Relaxed structures: Pa-3 PtAs2(100) on F-43m InP(100)

1 cell of PtAs2(100) on 2 of InP(100), with [001] along [001]; the film is strained by −1.8% and −1.8% in the plane and +1.2% along its normal. The learned potential PET-MAD placed the film on the substrate, for up to three pairs of terminations. DFT then relaxed up to 6 Å on each side of the interface, with the rest of the substrate held and the rest of the film rigid, and the same atoms of each slab alone.

The interface (32 As, 16 In, 16 P and 16 Pt atoms), relaxed in r2SCAN+rVV10:
80
Lattice="4.162 4.162 0 -4.162 4.162 0 0 0 60.48" pbc="T T F"
In -0.001 0.005 7.374
P 0.001 2.387 7.582
P 0.001 5.946 7.58
In -2.08 6.242 9.134
In 2.078 6.242 9.135
P -2.088 4.161 10.623
P 2.088 4.16 10.623
In 0 0 12.086
In 0 4.162 12.086
P 0 2.081 13.558
P 0 6.243 13.558
In -2.081 2.081 15.029
In 2.081 2.081 15.029
P -2.081 4.162 16.501
P 2.081 4.162 16.501
In 0 0 17.972
In 0 4.162 17.972
P 0 2.081 19.444
P 0 6.243 19.444
In -2.081 2.081 20.915
In 2.081 2.081 20.915
P -2.081 4.162 22.387
P 2.081 4.162 22.387
In 0 0 23.858
In 0 4.162 23.858
P 0.032 6.224 25.318
P 0.013 2.102 25.35
In -2.023 6.155 26.801
In 2.082 6.217 26.843
P 2.148 4.095 28.233
P -2.553 4.164 28.261
In -0.158 3.816 29.165
As 2.945 4.002 30.445
As -2.382 5.031 30.541
Pt -0.261 6.025 31.139
Pt -0.256 1.965 31.17
As -2.372 2.989 31.823
As 0.907 4.009 31.856
As -0.291 0.917 33.491
As -1.267 6.04 33.487
Pt -2.386 3.952 34.194
Pt 1.788 3.964 34.208
As -0.297 2.843 34.906
As 0.652 6.041 34.909
As 2.735 3.957 36.489
As -2.385 4.91 36.49
Pt -0.303 1.87 37.211
Pt -0.302 6.032 37.211
As -2.381 2.995 37.929
As 0.823 3.944 37.93
As -0.303 0.912 39.522
As -1.26 6.027 39.521
Pt -2.387 3.951 40.242
Pt 1.777 3.951 40.244
As -0.307 2.827 40.962
As 0.652 6.039 40.964
As 2.735 3.957 42.555
As -2.385 4.91 42.556
Pt -0.303 1.87 43.276
Pt -0.302 6.032 43.277
As -2.381 2.995 43.995
As 0.823 3.944 43.996
As -0.303 0.912 45.588
As -1.26 6.027 45.587
Pt -2.387 3.951 46.308
Pt 1.777 3.951 46.31
As -0.307 2.827 47.028
As 0.652 6.039 47.03
As 2.743 3.948 48.623
As -2.392 4.922 48.622
Pt -0.313 1.861 49.337
Pt -0.316 6.029 49.337
As -2.399 2.986 50.027
As 0.805 3.941 50.026
As -0.299 0.935 51.734
As -1.247 6.042 51.734
Pt -2.354 3.913 52.244
Pt 1.734 3.992 52.242
As -0.283 2.923 53.091
As 0.743 6.059 53.089

The strained slab of Pa-3 PtAs2(100) alone (32 As and 16 Pt atoms), relaxed in r2SCAN+rVV10:
48
Lattice="4.162 4.162 0 -4.162 4.162 0 0 0 35.84" pbc="T T F"
As 2.932 4.081 6.579
As -2.24 5.091 6.579
Pt -0.173 1.915 7.469
Pt -0.244 6.149 7.469
As -2.287 3.104 7.962
As 0.945 4.035 7.962
As -0.301 0.901 9.637
As -1.258 6.021 9.638
Pt -2.36 3.949 10.337
Pt 1.79 3.962 10.337
As -0.283 2.837 11.058
As 0.678 6.038 11.059
As 2.756 3.962 12.649
As -2.364 4.915 12.65
Pt -0.281 1.875 13.371
Pt -0.28 6.037 13.371
As -2.359 3 14.09
As 0.844 3.95 14.091
As -0.282 0.917 15.683
As -1.239 6.032 15.681
Pt -2.365 3.956 16.403
Pt 1.798 3.956 16.405
As -0.286 2.832 17.122
As 0.673 6.044 17.125
As 2.756 3.962 18.715
As -2.364 4.915 18.716
Pt -0.281 1.875 19.437
Pt -0.28 6.037 19.437
As -2.359 3 20.156
As 0.844 3.95 20.157
As -0.282 0.917 21.749
As -1.239 6.032 21.747
Pt -2.365 3.956 22.469
Pt 1.798 3.956 22.471
As -0.286 2.832 23.188
As 0.673 6.044 23.191
As 2.764 3.953 24.784
As -2.37 4.927 24.782
Pt -0.291 1.866 25.498
Pt -0.295 6.034 25.498
As -2.378 2.991 26.187
As 0.827 3.946 26.187
As -0.278 0.941 27.895
As -1.225 6.047 27.894
Pt -2.333 3.918 28.405
Pt 1.755 3.997 28.403
As -0.261 2.928 29.252
As 0.764 6.064 29.25

The interface (32 As, 16 In, 16 P and 16 Pt atoms), relaxed in r2SCAN+rVV10:
80
Lattice="4.162 4.162 0 -4.162 4.162 0 0 0 60.48" pbc="T T F"
P 0.004 6.188 6.633
In -1.606 6.25 8.455
In 1.603 6.253 8.465
P -2.086 4.17 9.866
P 2.081 4.167 9.863
In -0.003 0.025 11.362
In -0.002 4.137 11.357
P 0 2.081 12.826
P 0 6.243 12.826
In -2.081 2.081 14.298
In 2.081 2.081 14.298
P -2.081 4.162 15.769
P 2.081 4.162 15.769
In 0 0 17.241
In 0 4.162 17.241
P 0 2.081 18.712
P 0 6.243 18.712
In -2.081 2.081 20.184
In 2.081 2.081 20.184
P -2.081 4.162 21.655
P 2.081 4.162 21.655
In 0 0 23.127
In 0 4.162 23.127
P 0 2.081 24.598
P 0 6.243 24.598
In -2.048 2.243 26.075
In -2.113 6.133 26.077
P 2.143 4.187 27.303
P -2.22 4.184 27.76
In 0.15 4.404 28.811
In 3.663 3.984 29.308
P 0.142 2.163 29.99
As 0.999 6.008 31.055
As -2.209 5.291 31.179
Pt -1.051 2.944 31.878
Pt -0.994 7.226 31.901
As 1.034 4.158 32.596
As 0.109 0.934 32.703
As -2.03 3.077 34.199
As -1.047 6.273 34.24
Pt 1.023 5.151 34.932
Pt -3.137 5.166 34.975
As -0.109 3.088 35.653
As 3.108 4.032 35.663
As -2.176 5.163 37.242
As 1.028 6.115 37.243
Pt -1.051 3.075 37.964
Pt -1.052 7.237 37.964
As 0.074 0.988 38.684
As 1.032 4.2 38.682
As -2.009 3.07 40.274
As -1.052 6.279 40.275
Pt -3.134 5.156 40.997
Pt 1.026 5.157 40.995
As -0.097 3.083 41.717
As 3.106 4.032 41.715
As -2.176 5.163 43.308
As 1.028 6.115 43.309
Pt -1.051 3.075 44.03
Pt -1.052 7.237 44.03
As 0.074 0.988 44.75
As 1.032 4.2 44.748
As -2.009 3.07 46.34
As -1.052 6.279 46.341
Pt -3.134 5.156 47.063
Pt 1.026 5.157 47.061
As -0.097 3.083 47.783
As 3.106 4.032 47.781
As -2.168 5.153 49.376
As 1.021 6.127 49.375
Pt -1.065 3.072 50.09
Pt -1.062 7.228 50.091
As 0.056 0.984 50.779
As 1.014 4.191 50.78
As -1.996 3.086 52.487
As -1.048 6.303 52.487
Pt 0.985 1.035 52.995
Pt 1.059 5.118 52.997
As -0.006 3.102 53.843
As 3.13 4.128 53.845
